Relaxed structures from a DFT study of P on Si's site at the C core of the basal 30° Shockley partial in SiC (P63mc)

They can include metastable forms and reference structures, such as a clean host or a free molecule. Learned potentials proposed many of the starting structures, and made any amorphous part.

The defect in the dipole's cell (C448PSi447, charge +1), relaxed in r2SCAN:
896
Lattice="19.1785 -20.1684 -0.681 18.2296 20.1684 0.7312 0 0 12.3107" pbc="T T T"
Si 11.859 0.265 0.049
Si 20.817 -2.199 0.134
C 15.39 -0.33 0.087
C 17.271 -17.957 0.191
Si 20.828 -17.33 0.194
C 20.889 -15.444 0.248
C 20.897 -5.353 0.242
Si 19.105 -4.729 0.23
C 19.051 -2.834 0.159
C 24.431 -2.8 0.185
Si 15.491 -2.22 0.194
Si 26.208 -2.137 0.197
C 15.553 -15.435 0.285
Si 19.111 -14.808 0.259
C 19.142 -12.914 0.29
C 24.502 -12.932 0.312
Si 15.585 -12.288 0.325
Si 20.925 -12.29 0.291
C 15.593 -10.403 0.325
C 20.933 -10.4 0.302
Si 17.369 -9.772 0.302
Si 22.714 -9.762 0.323
C 17.362 -7.879 0.285
C 22.706 -7.862 0.317
Si 15.583 -7.261 0.299
Si 20.918 -7.244 0.284
C 15.562 -5.375 0.272
Si 13.783 -4.757 0.313
Si 24.473 -4.696 0.278
C 13.74 -2.863 0.277
Si 10.249 -2.321 0.34
C 13.806 -12.903 0.364
C 10.257 -10.39 0.428
C 26.287 -10.406 0.384
Si 12.037 -9.775 0.376
C 12.033 -7.892 0.357
Si 10.254 -7.287 0.418
Si 26.284 -7.211 0.392
C 10.248 -5.412 0.423
C 26.28 -5.3 0.359
Si 28.07 -9.768 0.451
C 28.066 -7.857 0.477
Si 8.48 -4.789 0.497
Si 29.895 -4.699 0.543
C 8.483 -2.902 0.536
C 31.673 -5.351 0.597
C 29.94 -2.802 0.604
Si 5.001 -2.241 0.642
Si 8.671 0.259 0.608
C 3.224 -2.839 0.664
Si 31.753 -2.192 0.69
C 5.107 -0.308 0.692
C 31.881 -0.297 0.837
Si 3.315 0.322 0.766
Si 35.42 0.321 0.837
Si 30.142 0.344 0.91
C 3.425 2.201 0.871
C 8.85 2.115 0.99
C 30.203 2.242 1.025
Si 7.062 2.78 0.951
Si 33.738 2.846 0.961
C 7.086 4.671 0.987
Si 5.302 5.336 0.964
Si 7.111 7.86 1.039
Si 28.48 2.971 1.142
Si 10.701 5.299 1.123
Si 32.017 5.375 1.069
C 10.69 7.21 1.124
C 28.491 4.828 1.163
Si 26.71 5.42 1.241
C 26.709 7.298 1.232
Si 12.474 7.854 1.206
Si 28.488 7.904 1.173
C 12.464 9.753 1.216
Si 24.927 10.398 1.228
C 24.929 12.282 1.224
Si 12.472 12.923 1.248
C 24.998 2.253 1.315
C 12.497 4.683 1.259
C 23.182 4.754 1.322
Si 16.078 5.35 1.328
Si 21.404 5.372 1.343
C 16.052 7.246 1.284
C 21.384 7.265 1.31
Si 17.828 7.876 1.305
Si 23.154 7.896 1.285
C 17.818 9.766 1.293
C 23.149 9.778 1.266
Si 14.249 10.39 1.262
Si 19.596 10.398 1.293
C 14.253 12.291 1.282
C 19.604 12.294 1.3
Si 17.827 12.914 1.308
Si 23.158 12.905 1.271
C 17.853 14.805 1.339
C 23.174 14.793 1.302
Si 16.08 15.437 1.339
Si 21.409 15.428 1.337
Si 25.073 0.353 1.437
C 14.338 2.189 1.423
C 19.705 2.216 1.428
Si 12.526 2.787 1.355
Si 17.918 2.837 1.427
Si 23.223 2.865 1.372
C 17.865 4.726 1.359
C 16.134 17.334 1.4
Si 17.92 17.963 1.417
C 23.342 -0.297 1.526
Si 19.806 0.321 1.535
C 18.005 19.859 1.495
C 18.057 -0.322 1.575
Si 14.451 0.298 1.6
C 19.933 -17.961 1.719
Si 18.165 -17.328 1.738
C 16.392 -2.846 1.733
C 21.729 -2.822 1.695
Si 18.15 -2.21 1.686
Si 23.501 -2.181 1.689
C 12.656 -0.352 1.693
C 18.217 -15.44 1.792
Si 16.446 -14.805 1.823
Si 21.79 -14.813 1.797
C 21.819 -12.917 1.828
Si 18.251 -12.289 1.834
Si 23.606 -12.293 1.85
C 18.26 -10.402 1.839
Si 20.039 -9.768 1.838
C 14.695 -7.88 1.847
C 20.031 -7.872 1.824
Si 18.248 -7.253 1.816
C 18.225 -5.365 1.781
C 23.581 -5.335 1.819
Si 16.442 -4.739 1.793
Si 21.782 -4.717 1.775
C 27.207 -2.721 1.816
Si 12.828 -2.235 1.809
C 16.472 -12.913 1.854
Si 12.924 -12.275 1.914
C 12.928 -10.397 1.907
C 23.61 -10.398 1.868
Si 14.703 -9.772 1.867
Si 25.393 -9.76 1.913
C 25.388 -7.849 1.92
Si 12.914 -7.267 1.884
Si 23.597 -7.23 1.861
C 12.894 -5.379 1.868
Si 11.115 -4.76 1.946
Si 27.191 -4.654 1.904
Si 9.365 -9.775 1.975
C 9.362 -7.897 1.963
Si 7.59 -7.278 2.023
Si 28.965 -7.224 2.034
C 7.597 -5.397 2.046
C 11.064 -2.831 1.952
C 28.975 -5.318 2.051
Si 5.838 -4.752 2.106
Si 7.667 -2.261 2.121
Si 29.052 -2.159 2.144
Si 32.581 -4.723 2.16
C 5.874 -2.848 2.161
C 32.633 -2.825 2.228
Si 2.348 -2.212 2.217
C 7.829 -0.367 2.196
Si 34.431 -2.201 2.266
C 2.436 -0.315 2.285
Si 0.67 0.319 2.312
Si 6.044 0.296 2.285
Si 27.636 0.55 2.348
C 34.523 -0.306 2.365
Si 32.762 0.329 2.402
C 6.125 2.174 2.443
Si 4.341 2.824 2.431
C 29.275 -0.293 2.455
C 32.846 2.219 2.495
C 4.394 4.711 2.486
Si 9.789 2.731 2.627
Si 31.092 2.861 2.566
C 9.791 4.644 2.625
C 31.126 4.75 2.614
Si 8.002 5.307 2.559
C 8.007 7.216 2.582
C 27.62 2.369 2.705
Si 29.37 5.418 2.694
C 29.377 7.296 2.704
Si 9.793 7.849 2.652
C 9.786 9.753 2.679
Si 11.569 10.392 2.746
Si 25.852 2.918 2.825
C 25.828 4.792 2.798
Si 13.397 5.33 2.8
Si 24.054 5.397 2.845
C 13.375 7.23 2.76
C 24.043 7.283 2.821
Si 15.155 7.866 2.811
Si 20.494 7.884 2.846
Si 25.818 7.903 2.777
C 15.144 9.759 2.807
C 20.486 9.771 2.83
C 25.815 9.778 2.759
Si 16.925 10.394 2.829
Si 22.262 10.401 2.81
C 11.569 12.299 2.772
C 16.932 12.292 2.842
C 22.268 12.292 2.812
Si 15.152 12.915 2.831
Si 20.495 12.913 2.839
C 11.607 2.135 2.898
C 22.355 2.23 2.93
C 15.19 4.713 2.868
C 20.527 4.737 2.894
Si 18.746 5.361 2.89
C 18.721 7.256 2.85
C 15.179 14.808 2.862
C 20.518 14.804 2.87
Si 18.748 15.435 2.888
C 18.798 17.331 2.944
C 26.054 -0.247 2.99
Si 22.445 0.335 3.046
C 17.036 2.206 2.976
Si 15.24 2.824 2.951
Si 20.576 2.848 2.953
C 15.401 -0.334 3.131
C 20.698 -0.311 3.093
Si 17.149 0.31 3.089
C 19.049 -2.834 3.24
Si 20.814 -2.199 3.214
C 17.272 -17.957 3.268
Si 20.834 -17.331 3.27
C 20.888 -15.443 3.325
Si 19.112 -14.808 3.336
C 15.563 -5.376 3.347
C 20.895 -5.354 3.321
Si 19.104 -4.729 3.308
C 13.741 -2.867 3.333
C 24.448 -2.787 3.262
Si 15.492 -2.223 3.259
Si 26.236 -2.117 3.28
Si 11.794 0.254 3.297
C 15.554 -15.435 3.362
C 13.807 -12.903 3.442
C 19.141 -12.914 3.368
C 24.499 -12.925 3.39
Si 15.585 -12.288 3.401
Si 20.924 -12.288 3.368
C 15.593 -10.404 3.4
C 20.932 -10.399 3.379
Si 17.369 -9.772 3.379
Si 22.714 -9.763 3.401
C 12.033 -7.892 3.434
C 17.362 -7.879 3.361
C 22.706 -7.863 3.395
Si 15.583 -7.261 3.376
Si 20.918 -7.244 3.362
C 26.282 -5.3 3.434
Si 13.784 -4.759 3.385
Si 24.479 -4.689 3.355
C 10.257 -10.388 3.506
C 26.288 -10.405 3.461
Si 12.037 -9.775 3.452
Si 28.071 -9.768 3.528
Si 10.254 -7.288 3.487
Si 26.285 -7.211 3.468
C 10.248 -5.415 3.493
C 28.067 -7.856 3.554
Si 8.478 -4.793 3.587
Si 29.893 -4.7 3.626
C 8.473 -2.916 3.647
Si 10.23 -2.318 3.6
C 31.673 -5.351 3.675
C 3.221 -2.843 3.737
C 29.937 -2.804 3.694
Si 4.997 -2.224 3.721
Si 31.748 -2.187 3.775
C 5.084 -0.327 3.78
Si 3.33 0.315 3.833
Si 8.599 0.265 3.847
C 31.862 -0.293 3.933
Si 35.425 0.321 3.914
C 3.429 2.202 3.946
Si 30.103 0.352 4.006
Si 7.04 2.807 4.027
Si 33.739 2.846 4.038
Si 5.299 5.346 4.042
C 8.812 2.139 4.086
C 30.206 2.24 4.109
C 7.081 4.694 4.074
Si 32.018 5.375 4.146
Si 7.111 7.861 4.117
C 10.219 -0.508 4.161
Si 28.475 2.928 4.229
C 28.487 4.803 4.245
Si 10.702 5.3 4.198
C 10.69 7.211 4.2
C 12.503 4.688 4.33
Si 26.712 5.415 4.319
C 26.71 7.296 4.31
Si 12.474 7.853 4.283
Si 28.487 7.906 4.251
C 12.464 9.753 4.294
C 23.15 9.778 4.344
Si 14.249 10.39 4.339
Si 24.927 10.399 4.305
C 24.929 12.283 4.3
Si 12.472 12.923 4.326
Si 23.159 12.908 4.346
C 24.998 2.262 4.39
Si 12.54 2.797 4.427
Si 23.224 2.866 4.447
C 17.863 4.725 4.437
C 23.182 4.755 4.399
Si 16.076 5.348 4.406
Si 21.404 5.373 4.42
C 16.051 7.245 4.362
C 21.384 7.266 4.387
Si 17.828 7.876 4.383
Si 23.154 7.896 4.362
C 17.818 9.766 4.37
Si 19.596 10.398 4.37
C 14.253 12.291 4.36
C 19.604 12.293 4.378
Si 17.827 12.914 4.386
C 17.854 14.805 4.417
C 23.175 14.795 4.374
Si 16.081 15.437 4.416
Si 21.409 15.429 4.413
Si 25.112 0.37 4.497
C 14.356 2.191 4.495
C 19.702 2.215 4.507
Si 17.915 2.835 4.506
C 16.135 17.333 4.477
Si 17.923 17.963 4.495
C 23.362 -0.288 4.587
Si 19.796 0.32 4.615
C 18.011 19.858 4.571
C 18.039 -0.32 4.656
Si 14.538 0.297 4.663
C 19.935 -17.96 4.796
Si 18.166 -17.329 4.815
C 16.381 -2.842 4.812
C 21.733 -2.82 4.77
Si 18.143 -2.209 4.765
Si 23.505 -2.173 4.762
C 12.847 -0.366 4.752
C 18.217 -15.44 4.87
Si 16.445 -14.805 4.901
Si 21.787 -14.809 4.874
C 16.471 -12.912 4.932
C 21.817 -12.914 4.905
Si 18.251 -12.289 4.912
Si 23.605 -12.292 4.928
C 18.26 -10.402 4.917
C 23.61 -10.397 4.947
Si 14.708 -9.777 4.945
Si 20.038 -9.767 4.916
C 14.706 -7.893 4.925
C 20.029 -7.872 4.902
Si 18.246 -7.252 4.894
Si 23.598 -7.23 4.937
C 12.928 -5.418 4.945
C 18.222 -5.364 4.859
C 23.583 -5.335 4.894
Si 16.437 -4.738 4.872
Si 21.784 -4.716 4.852
C 27.198 -2.731 4.897
Si 12.875 -2.262 4.883
Si 12.925 -12.274 4.991
C 12.929 -10.396 4.984
Si 25.394 -9.76 4.991
C 9.365 -7.89 5.041
C 25.388 -7.849 4.997
Si 12.931 -7.287 4.962
Si 11.155 -4.839 5.019
Si 27.188 -4.658 4.982
C 11.166 -3.008 5.022
Si 9.366 -9.771 5.054
Si 7.589 -7.279 5.102
Si 28.965 -7.225 5.112
C 7.59 -5.404 5.127
C 28.973 -5.322 5.13
Si 5.829 -4.757 5.184
Si 32.583 -4.724 5.237
C 5.843 -2.866 5.244
Si 7.603 -2.252 5.2
Si 29.022 -2.148 5.223
C 32.639 -2.828 5.303
Si 2.353 -2.21 5.293
Si 34.434 -2.201 5.343
C 7.614 -0.357 5.296
C 2.443 -0.313 5.369
C 34.533 -0.306 5.44
Si 0.676 0.318 5.392
Si 5.931 0.306 5.369
C 29.162 -0.262 5.516
Si 32.776 0.331 5.471
C 6.1 2.188 5.522
Si 4.332 2.836 5.507
C 32.85 2.22 5.572
Si 31.097 2.863 5.64
C 4.388 4.721 5.564
Si 8.005 5.313 5.635
Si 9.805 2.744 5.689
C 9.797 4.653 5.702
C 31.128 4.752 5.691
C 8.008 7.221 5.662
Si 9.793 7.85 5.73
C 27.591 2.373 5.778
Si 29.372 5.421 5.763
C 13.373 7.229 5.839
C 29.378 7.297 5.778
C 9.787 9.754 5.757
C 25.816 9.781 5.836
Si 11.57 10.393 5.823
C 11.569 12.299 5.85
C 10.245 -0.515 5.9
Si 25.837 2.929 5.899
C 15.189 4.713 5.949
C 25.822 4.798 5.878
Si 13.394 5.327 5.881
Si 24.051 5.401 5.923
C 18.721 7.256 5.928
C 24.042 7.285 5.899
Si 15.154 7.865 5.889
Si 20.494 7.884 5.924
Si 25.818 7.904 5.854
C 15.143 9.758 5.885
C 20.486 9.772 5.908
Si 16.925 10.394 5.907
Si 22.263 10.402 5.887
C 16.932 12.291 5.92
C 22.269 12.294 5.889
Si 15.152 12.914 5.908
Si 20.496 12.914 5.917
C 15.18 14.807 5.94
C 20.519 14.803 5.948
C 25.947 -0.285 6.045
C 11.637 2.154 5.957
C 22.359 2.23 6.007
Si 15.236 2.823 6.032
Si 20.578 2.847 6.03
C 20.528 4.736 5.971
Si 18.746 5.361 5.968
Si 18.749 15.435 5.966
C 18.8 17.332 6.023
Si 22.457 0.336 6.114
Si 27.589 0.554 6.141
C 17.034 2.206 6.058
C 15.393 -0.33 6.244
C 20.706 -0.311 6.166
Si 11.87 0.266 6.203
Si 17.145 0.311 6.188
C 17.272 -17.957 6.346
Si 20.832 -17.33 6.348
C 19.051 -2.833 6.315
C 24.431 -2.8 6.34
Si 20.817 -2.199 6.289
C 15.553 -15.435 6.44
C 20.887 -15.442 6.403
Si 19.111 -14.807 6.414
C 19.141 -12.913 6.445
Si 20.924 -12.288 6.446
C 17.362 -7.879 6.44
Si 20.918 -7.244 6.439
C 15.562 -5.375 6.428
C 20.896 -5.353 6.398
Si 19.105 -4.728 6.385
Si 24.473 -4.696 6.434
C 13.74 -2.862 6.433
Si 15.492 -2.219 6.35
Si 26.208 -2.137 6.352
C 13.806 -12.903 6.52
C 24.501 -12.928 6.468
Si 15.585 -12.288 6.48
C 15.593 -10.404 6.481
C 20.932 -10.398 6.458
C 26.288 -10.405 6.54
Si 12.037 -9.775 6.531
Si 17.369 -9.772 6.457
Si 22.714 -9.762 6.478
C 12.033 -7.892 6.512
C 22.706 -7.862 6.473
Si 15.583 -7.261 6.454
Si 26.285 -7.211 6.547
C 26.28 -5.3 6.514
Si 13.783 -4.757 6.468
Si 10.251 -2.319 6.494
C 10.257 -10.39 6.583
Si 28.071 -9.768 6.606
C 28.066 -7.857 6.632
Si 10.254 -7.287 6.574
C 10.249 -5.412 6.578
Si 8.48 -4.786 6.652
Si 29.895 -4.699 6.699
C 8.486 -2.905 6.692
Si 8.673 0.251 6.742
C 31.673 -5.351 6.752
C 3.221 -2.843 6.822
C 29.941 -2.801 6.759
Si 4.995 -2.223 6.806
Si 31.754 -2.192 6.845
C 5.074 -0.326 6.915
Si 3.325 0.317 6.931
C 31.882 -0.297 6.991
Si 35.423 0.321 6.993
C 3.425 2.204 7.026
Si 30.142 0.344 7.066
C 8.847 2.115 7.144
Si 7.053 2.792 7.086
Si 33.739 2.845 7.116
C 7.089 4.684 7.15
Si 5.302 5.341 7.117
C 30.203 2.242 7.18
Si 32.017 5.375 7.225
Si 7.111 7.861 7.196
Si 28.48 2.971 7.297
C 28.491 4.827 7.318
Si 10.7 5.299 7.278
C 10.689 7.211 7.28
Si 28.488 7.904 7.328
C 12.496 4.683 7.415
Si 26.71 5.42 7.396
C 16.052 7.246 7.439
C 26.709 7.298 7.387
Si 12.473 7.854 7.362
Si 23.154 7.896 7.44
C 12.464 9.753 7.371
C 17.818 9.766 7.448
C 23.149 9.778 7.421
Si 14.249 10.39 7.417
Si 19.596 10.399 7.448
Si 24.926 10.398 7.383
C 14.253 12.291 7.437
C 24.929 12.282 7.379
Si 12.472 12.923 7.403
Si 23.159 12.907 7.426
C 24.998 2.253 7.471
Si 12.526 2.787 7.51
Si 23.223 2.865 7.527
C 17.865 4.726 7.514
C 23.182 4.754 7.478
Si 16.078 5.35 7.484
Si 21.404 5.373 7.498
C 21.384 7.265 7.465
Si 17.828 7.876 7.46
C 19.604 12.294 7.455
Si 17.827 12.914 7.464
C 17.854 14.805 7.495
C 23.174 14.795 7.457
Si 16.08 15.438 7.494
Si 21.409 15.43 7.492
Si 25.073 0.353 7.592
C 14.339 2.189 7.579
C 19.705 2.216 7.584
Si 17.918 2.837 7.583
C 16.135 17.334 7.556
Si 17.923 17.963 7.572
C 18.057 -0.321 7.731
C 23.342 -0.297 7.682
Si 19.806 0.321 7.691
C 18.01 19.859 7.652
Si 18.15 -2.21 7.842
Si 23.501 -2.181 7.844
Si 14.452 0.299 7.757
C 19.932 -17.96 7.873
Si 18.164 -17.328 7.893
C 18.216 -15.44 7.948
Si 21.79 -14.812 7.95
C 18.225 -5.365 7.936
Si 16.442 -4.739 7.949
Si 21.782 -4.717 7.931
C 16.392 -2.846 7.889
C 21.729 -2.822 7.851
C 12.658 -0.352 7.852
Si 16.445 -14.805 7.979
C 16.472 -12.913 8.01
C 21.819 -12.917 7.982
Si 18.251 -12.289 7.989
Si 23.605 -12.293 8.005
C 18.26 -10.402 7.995
C 23.61 -10.398 8.024
Si 14.703 -9.771 8.022
Si 20.039 -9.767 7.993
C 14.695 -7.88 8.003
C 20.031 -7.872 7.98
Si 12.914 -7.267 8.039
Si 18.248 -7.253 7.972
Si 23.597 -7.23 8.016
C 12.894 -5.379 8.024
C 23.581 -5.335 7.975
C 27.207 -2.721 7.971
Si 12.829 -2.234 7.965
Si 12.924 -12.275 8.069
C 12.928 -10.397 8.062
Si 9.364 -9.775 8.131
Si 25.393 -9.76 8.069
C 9.362 -7.897 8.118
C 25.388 -7.849 8.075
Si 11.115 -4.76 8.1
Si 27.191 -4.654 8.059
C 11.065 -2.83 8.109
Si 7.59 -7.278 8.178
Si 28.965 -7.224 8.189
C 7.597 -5.397 8.202
C 28.975 -5.318 8.206
Si 5.838 -4.752 8.262
Si 32.581 -4.723 8.315
C 5.875 -2.847 8.323
Si 7.667 -2.26 8.27
Si 29.052 -2.159 8.299
C 32.633 -2.825 8.383
Si 2.348 -2.21 8.37
Si 34.431 -2.201 8.421
C 7.827 -0.365 8.35
Si 6.042 0.298 8.425
C 2.435 -0.313 8.454
C 34.523 -0.306 8.52
Si 0.669 0.32 8.473
Si 27.636 0.55 8.503
C 29.275 -0.293 8.611
Si 32.762 0.329 8.557
C 6.124 2.176 8.594
Si 4.339 2.825 8.577
C 4.394 4.712 8.64
C 32.846 2.219 8.65
Si 31.092 2.861 8.721
Si 8.001 5.307 8.714
C 8.006 7.216 8.742
Si 9.786 2.731 8.772
C 9.79 4.645 8.781
C 31.126 4.75 8.77
Si 29.37 5.418 8.85
Si 9.792 7.849 8.809
C 9.786 9.753 8.835
C 27.62 2.369 8.861
C 13.375 7.23 8.916
C 29.377 7.296 8.859
Si 25.818 7.903 8.933
C 25.815 9.778 8.914
Si 11.569 10.392 8.901
C 11.569 12.299 8.927
Si 25.852 2.918 8.98
C 15.19 4.713 9.024
C 20.527 4.737 9.049
C 25.828 4.792 8.953
Si 13.396 5.33 8.955
Si 18.746 5.361 9.046
Si 24.054 5.397 9
C 18.721 7.256 9.006
C 24.043 7.283 8.976
Si 15.155 7.866 8.966
Si 20.494 7.884 9.002
C 15.144 9.759 8.962
C 20.486 9.771 8.985
Si 16.925 10.394 8.984
Si 22.262 10.401 8.965
C 16.932 12.292 8.998
C 22.268 12.292 8.967
Si 15.152 12.915 8.986
Si 20.495 12.914 8.995
C 15.179 14.808 9.017
C 20.518 14.804 9.026
Si 18.748 15.435 9.043
C 26.055 -0.247 9.145
C 11.603 2.135 9.053
C 17.036 2.206 9.132
C 22.356 2.23 9.086
Si 15.239 2.824 9.106
Si 20.576 2.848 9.108
C 18.798 17.331 9.102
C 20.698 -0.311 9.249
Si 17.148 0.31 9.245
Si 22.445 0.335 9.202
C 15.399 -0.334 9.289
C 17.271 -17.957 9.423
Si 20.827 -17.329 9.423
C 19.049 -2.834 9.395
C 24.448 -2.787 9.417
Si 15.492 -2.223 9.415
Si 20.814 -2.199 9.369
Si 26.236 -2.117 9.436
C 15.554 -15.434 9.517
C 20.888 -15.443 9.48
Si 19.111 -14.807 9.491
C 19.142 -12.914 9.523
C 24.499 -12.928 9.546
Si 20.925 -12.29 9.523
C 20.933 -10.4 9.535
Si 17.369 -9.772 9.534
C 17.362 -7.879 9.516
Si 15.583 -7.261 9.532
Si 20.918 -7.244 9.517
C 15.563 -5.376 9.502
C 20.896 -5.354 9.477
Si 13.784 -4.759 9.54
Si 19.105 -4.729 9.464
Si 24.479 -4.689 9.511
C 13.741 -2.867 9.49
Si 11.787 0.256 9.451
C 13.807 -12.903 9.597
Si 15.585 -12.288 9.556
C 15.593 -10.403 9.555
C 26.287 -10.406 9.617
Si 12.037 -9.775 9.607
Si 22.714 -9.763 9.556
C 12.033 -7.892 9.59
C 22.705 -7.864 9.551
Si 10.254 -7.288 9.642
Si 26.285 -7.211 9.624
C 10.247 -5.414 9.649
C 26.282 -5.3 9.59
C 10.257 -10.388 9.661
Si 28.071 -9.768 9.683
C 28.067 -7.857 9.709
Si 8.477 -4.795 9.74
C 31.672 -5.351 9.83
Si 29.893 -4.7 9.781
C 8.471 -2.914 9.803
C 29.936 -2.804 9.849
Si 10.229 -2.32 9.755
C 3.225 -2.837 9.895
Si 5.003 -2.236 9.883
Si 31.748 -2.187 9.93
C 5.112 -0.302 10.002
Si 3.317 0.323 9.998
Si 8.594 0.275 9.981
C 31.862 -0.293 10.088
Si 35.421 0.322 10.07
C 3.424 2.203 10.098
Si 30.103 0.352 10.161
C 8.81 2.139 10.239
Si 7.043 2.798 10.157
Si 33.738 2.846 10.193
C 7.076 4.681 10.235
Si 5.298 5.342 10.194
C 10.198 -0.51 10.325
C 30.206 2.241 10.265
Si 32.018 5.375 10.302
Si 7.11 7.86 10.273
Si 28.475 2.928 10.384
C 28.487 4.803 10.4
Si 10.702 5.299 10.352
C 10.69 7.21 10.356
Si 12.474 7.853 10.439
Si 28.487 7.906 10.406
C 12.464 9.753 10.449
C 24.998 2.262 10.545
C 12.502 4.688 10.486
Si 26.712 5.415 10.474
C 16.051 7.245 10.517
C 21.384 7.266 10.543
C 26.71 7.296 10.465
Si 17.828 7.876 10.538
Si 23.154 7.896 10.517
C 17.818 9.766 10.526
C 23.15 9.778 10.499
Si 14.249 10.39 10.495
Si 19.596 10.398 10.526
Si 24.927 10.399 10.46
C 14.253 12.291 10.515
C 19.604 12.294 10.533
C 24.929 12.283 10.456
Si 12.471 12.923 10.481
Si 17.827 12.914 10.542
Si 23.158 12.905 10.501
C 23.174 14.793 10.529
Si 12.538 2.797 10.582
Si 23.224 2.866 10.602
C 17.863 4.725 10.592
C 23.182 4.755 10.555
Si 16.077 5.348 10.562
Si 21.405 5.373 10.575
C 17.853 14.805 10.573
Si 16.08 15.437 10.572
Si 21.41 15.429 10.568
C 16.134 17.333 10.633
Si 17.921 17.963 10.65
C 23.362 -0.289 10.742
Si 25.112 0.37 10.653
C 14.353 2.19 10.651
C 19.702 2.215 10.663
Si 17.915 2.835 10.661
C 18.006 19.859 10.729
C 18.039 -0.32 10.811
Si 14.531 0.297 10.819
Si 19.796 0.32 10.77
C 21.733 -2.82 10.925
Si 18.143 -2.209 10.92
Si 23.506 -2.173 10.917
C 12.835 -0.367 10.908
C 19.934 -17.96 10.951
Si 18.164 -17.328 10.971
C 18.216 -15.44 11.026
Si 21.788 -14.814 11.029
Si 18.246 -7.252 11.05
C 18.222 -5.364 11.014
C 23.583 -5.335 11.049
Si 16.437 -4.738 11.027
Si 21.784 -4.716 11.007
C 16.382 -2.843 10.967
Si 12.874 -2.263 11.038
Si 16.445 -14.805 11.057
C 16.471 -12.912 11.088
C 21.82 -12.919 11.061
Si 12.924 -12.274 11.146
Si 18.251 -12.289 11.067
Si 23.606 -12.294 11.083
C 12.929 -10.396 11.14
C 18.26 -10.402 11.073
C 23.61 -10.399 11.102
Si 14.707 -9.777 11.1
Si 20.038 -9.768 11.071
Si 25.394 -9.76 11.146
C 14.705 -7.893 11.08
C 20.029 -7.872 11.058
Si 12.931 -7.287 11.117
Si 23.598 -7.23 11.092
C 12.927 -5.418 11.101
Si 27.188 -4.658 11.137
C 27.198 -2.731 11.053
Si 9.366 -9.772 11.209
C 9.365 -7.89 11.197
C 25.388 -7.849 11.153
Si 11.155 -4.838 11.175
C 11.164 -3.006 11.178
Si 7.589 -7.282 11.257
Si 28.964 -7.225 11.267
C 7.59 -5.405 11.282
C 28.973 -5.322 11.285
Si 5.829 -4.77 11.339
Si 32.582 -4.724 11.392
C 5.846 -2.876 11.399
Si 7.6 -2.272 11.354
Si 2.35 -2.21 11.449
Si 29.022 -2.148 11.378
C 32.638 -2.828 11.459
Si 34.433 -2.201 11.498
C 2.437 -0.312 11.525
C 7.573 -0.337 11.456
Si 0.667 0.32 11.548
P 5.943 0.298 11.524
C 34.53 -0.306 11.595
Si 32.774 0.331 11.626
C 29.163 -0.262 11.671
C 6.091 2.121 11.662
C 32.85 2.221 11.728
Si 4.312 2.826 11.658
C 4.396 4.706 11.718
Si 9.806 2.745 11.844
Si 31.096 2.864 11.795
C 31.128 4.752 11.846
Si 8.004 5.309 11.79
C 8.007 7.217 11.817
C 27.591 2.373 11.934
C 9.796 4.651 11.857
Si 29.372 5.421 11.919
C 29.378 7.298 11.933
Si 9.793 7.849 11.886
C 9.786 9.753 11.912
C 25.822 4.798 12.033
Si 13.395 5.327 12.036
C 13.374 7.228 11.995
Si 15.154 7.865 12.044
Si 25.818 7.904 12.01
C 15.143 9.758 12.04
C 25.816 9.78 11.992
Si 11.569 10.392 11.979
Si 22.262 10.401 12.043
C 11.569 12.299 12.005
C 22.269 12.293 12.044
C 10.222 -0.514 12.052
C 11.633 2.153 12.112
Si 25.837 2.929 12.055
C 15.188 4.712 12.104
C 20.528 4.736 12.126
Si 18.746 5.361 12.123
Si 24.051 5.4 12.078
C 18.721 7.256 12.083
C 24.042 7.285 12.054
Si 20.494 7.884 12.079
C 20.486 9.772 12.063
Si 16.925 10.393 12.062
C 16.932 12.291 12.075
Si 15.152 12.914 12.064
Si 20.495 12.914 12.072
C 15.179 14.807 12.095
C 20.519 14.806 12.103
Si 18.748 15.435 12.121
C 25.947 -0.285 12.201
C 17.033 2.206 12.213
C 22.359 2.23 12.163
Si 15.235 2.823 12.187
Si 20.578 2.847 12.185
C 18.8 17.332 12.178
C 20.706 -0.311 12.321
Si 17.144 0.311 12.342
Si 22.457 0.336 12.269
Si 27.59 0.554 12.297
